Relaxed structures: P-3m1 CaI2(0001) on P-3m1 Pd3P2S8(0001)

7 cells of CaI2(0001) on 3 of Pd3P2S8(0001), with [5-4-10] along [1-100]; the film is strained by +0.5% and +0.5% in the plane and −0.9% along its normal. The learned potential PET-MAD placed the film on the substrate, for up to three pairs of terminations. DFT then relaxed up to 6 Å on each side of the interface, with the rest of the substrate held and the rest of the film rigid, and the same atoms of each slab alone.

The interface (21 Ca, 42 I, 18 P, 27 Pd and 72 S atoms), relaxed in r2SCAN+rVV10:
180
Lattice="0 11.8874 0 -10.2948 -5.9437 0 0 0 57.6" pbc="T T F"
S -6.867 -3.965 6.843
S -3.435 1.979 6.843
S -0.004 7.923 6.843
P -6.863 -3.958 8.74
P -3.431 1.985 8.74
P 0 7.929 8.74
S -8.452 -4.874 9.808
S -6.861 -2.127 9.808
S -8.709 1.069 9.811
S -5.021 1.07 9.808
S -1.845 1.069 9.811
S -10.293 3.817 9.808
S -3.429 3.817 9.808
S -5.277 7.013 9.811
S -1.589 7.013 9.808
Pd -8.584 -2.967 11.162
Pd -5.146 -2.968 11.167
Pd -3.435 0 11.164
Pd -8.578 2.976 11.167
Pd -5.152 2.977 11.162
Pd -1.714 2.975 11.167
Pd -6.866 5.944 11.164
Pd -0.003 5.944 11.164
Pd -1.72 8.921 11.162
S -8.71 -1.062 12.515
S -5.019 -1.063 12.52
S -1.847 -1.062 12.515
S -6.862 2.13 12.515
S 0.001 2.13 12.515
S -8.451 4.881 12.52
S -5.279 4.881 12.515
S -1.588 4.881 12.52
S -3.431 8.074 12.515
P -3.432 -1.981 13.578
P -6.863 3.962 13.578
P 0 3.962 13.578
S -6.863 -3.962 14.102
S -3.432 1.981 14.102
S 0 7.925 14.102
S -3.432 -1.981 15.484
S -6.863 3.962 15.484
S 0 3.962 15.484
P -6.863 -3.962 16.008
P -3.432 1.981 16.008
P 0 7.925 16.008
S -8.449 -4.878 17.062
S -6.863 -2.131 17.062
S -8.709 1.065 17.062
S -5.018 1.065 17.062
S -1.845 1.065 17.062
S -3.432 3.813 17.062
S -5.277 7.009 17.062
S -1.586 7.009 17.062
S 0 9.756 17.062
Pd -8.579 -2.972 18.423
Pd -5.147 -2.972 18.423
Pd -3.432 0 18.423
Pd -8.579 2.972 18.423
Pd -5.147 2.972 18.423
Pd -1.716 2.972 18.423
Pd -6.863 5.944 18.423
Pd 0 5.944 18.423
Pd -1.716 8.915 18.423
S -8.709 -1.065 19.785
S -5.018 -1.065 19.785
S -1.845 -1.066 19.785
S -6.863 2.131 19.785
S 0 2.131 19.785
S -8.449 4.878 19.785
S -5.277 4.878 19.785
S -1.586 4.878 19.785
S -3.432 8.075 19.785
P -3.432 -1.981 20.839
P -6.863 3.962 20.839
P 0 3.962 20.839
S -6.863 -3.962 21.363
S -3.432 1.981 21.363
S 0 7.925 21.363
S -3.432 -1.981 22.745
S -6.863 3.962 22.745
S 0 3.962 22.745
P -6.863 -3.962 23.268
P -3.432 1.981 23.268
P 0 7.925 23.268
S -6.861 -2.129 24.331
S -8.704 1.067 24.326
S -5.02 1.061 24.33
S -1.846 1.056 24.32
S -10.29 3.816 24.328
S -3.44 3.817 24.318
S -8.451 7.006 24.328
S -5.275 7.007 24.329
S -1.591 7.01 24.317
Pd -8.586 -2.971 25.682
Pd -3.43 -0.009 25.686
Pd -8.572 2.974 25.689
Pd -5.152 2.973 25.684
Pd -1.72 2.972 25.668
Pd -6.863 5.939 25.688
Pd -0.005 5.941 25.673
Pd -5.141 8.915 25.688
Pd -1.716 8.916 25.68
S -8.725 -1.068 27.046
S -0.01 2.132 27.033
S -5.276 4.876 27.046
S -1.6 4.88 27.017
S -3.426 8.071 27.042
S -1.839 10.818 27.041
S -5.005 -1.074 27.059
S -6.86 2.133 27.052
S -8.444 4.875 27.056
P -6.856 3.963 28.131
P -0.029 3.963 28.103
P -3.412 9.895 28.127
S -6.845 3.966 30.025
S -0.064 3.963 29.996
S -3.389 9.88 30.021
I -5.141 -1.286 33.324
I -8.06 2.101 33.294
I -3.632 2.959 33.263
I -6.579 6.398 33.29
I -2.142 7.208 33.27
I -0.7 11.467 33.255
I -9.478 -2.129 33.408
Ca -8.54 4.672 35.023
Ca -4.119 5.512 35.019
Ca -2.651 9.761 35.027
Ca -7.047 -2.987 35.145
Ca -10.012 0.433 35.099
Ca -5.599 1.278 35.053
Ca -1.195 2.106 35.062
I -9.042 -4.707 36.837
I -3.152 0.408 36.813
I -6.087 3.833 36.794
I -1.697 4.661 36.821
I -4.568 8.043 36.826
I -0.207 8.941 36.813
I -7.546 -0.403 36.855
I -9.516 -2.125 40.262
I -5.104 -1.276 40.262
I -8.046 2.12 40.262
I -3.634 2.969 40.262
I -6.575 6.366 40.262
I -2.163 7.215 40.262
I -0.692 11.46 40.262
Ca -7.065 -2.974 42.025
Ca -10.007 0.422 42.025
Ca -5.595 1.271 42.025
Ca -1.183 2.12 42.025
Ca -8.536 4.667 42.025
Ca -4.124 5.517 42.025
Ca -2.653 9.762 42.025
I -9.026 -4.673 43.788
I -7.556 -0.427 43.788
I -3.143 0.422 43.788
I -6.085 3.818 43.788
I -1.673 4.668 43.788
I -4.614 8.064 43.788
I -0.202 8.913 43.788
I -9.512 -2.124 47.23
I -5.099 -1.275 47.23
I -8.041 2.122 47.23
I -3.629 2.971 47.23
I -6.57 6.367 47.23
I -2.158 7.217 47.23
I -0.688 11.462 47.23
Ca -7.057 -2.973 48.999
Ca -9.999 0.423 48.999
Ca -5.587 1.272 48.999
Ca -1.175 2.122 48.999
Ca -8.528 4.669 48.999
Ca -4.116 5.518 48.999
Ca -2.645 9.764 48.999
I -9.019 -4.671 50.76
I -7.549 -0.426 50.76
I -3.137 0.423 50.76
I -6.078 3.82 50.76
I -1.666 4.669 50.76
I -4.607 8.065 50.76
I -0.195 8.914 50.76

The strained slab of P-3m1 CaI2(0001) alone (21 Ca and 42 I atoms), relaxed in r2SCAN+rVV10:
63
Lattice="0 11.8874 0 -10.2948 -5.9437 0 0 0 30.72" pbc="T T F"
I -9.513 -2.125 6.649
I -5.101 -1.276 6.649
I -8.042 2.12 6.649
I -3.63 2.97 6.649
I -6.571 6.366 6.649
I -2.159 7.215 6.649
I -0.689 11.46 6.649
Ca -7.062 -2.974 8.412
Ca -10.003 0.422 8.412
Ca -5.591 1.271 8.412
Ca -1.179 2.12 8.412
Ca -8.532 4.668 8.412
Ca -4.12 5.517 8.412
Ca -2.65 9.762 8.412
I -9.023 -4.672 10.175
I -7.552 -0.427 10.175
I -3.14 0.422 10.175
I -6.081 3.818 10.175
I -1.669 4.668 10.175
I -4.611 8.064 10.175
I -0.198 8.913 10.175
I -9.513 -2.125 13.573
I -5.101 -1.276 13.573
I -8.042 2.12 13.573
I -3.63 2.97 13.573
I -6.571 6.366 13.573
I -2.159 7.215 13.573
I -0.689 11.46 13.573
Ca -7.062 -2.974 15.336
Ca -10.003 0.422 15.336
Ca -5.591 1.271 15.336
Ca -1.179 2.12 15.336
Ca -8.532 4.668 15.336
Ca -4.12 5.517 15.336
Ca -2.65 9.762 15.336
I -9.023 -4.672 17.099
I -7.552 -0.427 17.099
I -3.14 0.422 17.099
I -6.081 3.818 17.099
I -1.669 4.668 17.099
I -4.611 8.064 17.099
I -0.198 8.913 17.099
I -9.508 -2.123 20.542
I -5.096 -1.274 20.542
I -8.037 2.122 20.542
I -3.625 2.971 20.542
I -6.566 6.367 20.542
I -2.155 7.217 20.542
I -0.684 11.462 20.542
Ca -7.054 -2.973 22.31
Ca -9.995 0.423 22.31
Ca -5.583 1.273 22.31
Ca -1.171 2.122 22.31
Ca -8.524 4.669 22.31
Ca -4.112 5.518 22.31
Ca -2.642 9.764 22.31
I -9.016 -4.671 24.071
I -7.545 -0.426 24.071
I -3.133 0.423 24.071
I -6.074 3.82 24.071
I -1.662 4.669 24.071
I -4.604 8.065 24.071
I -0.192 8.914 24.071
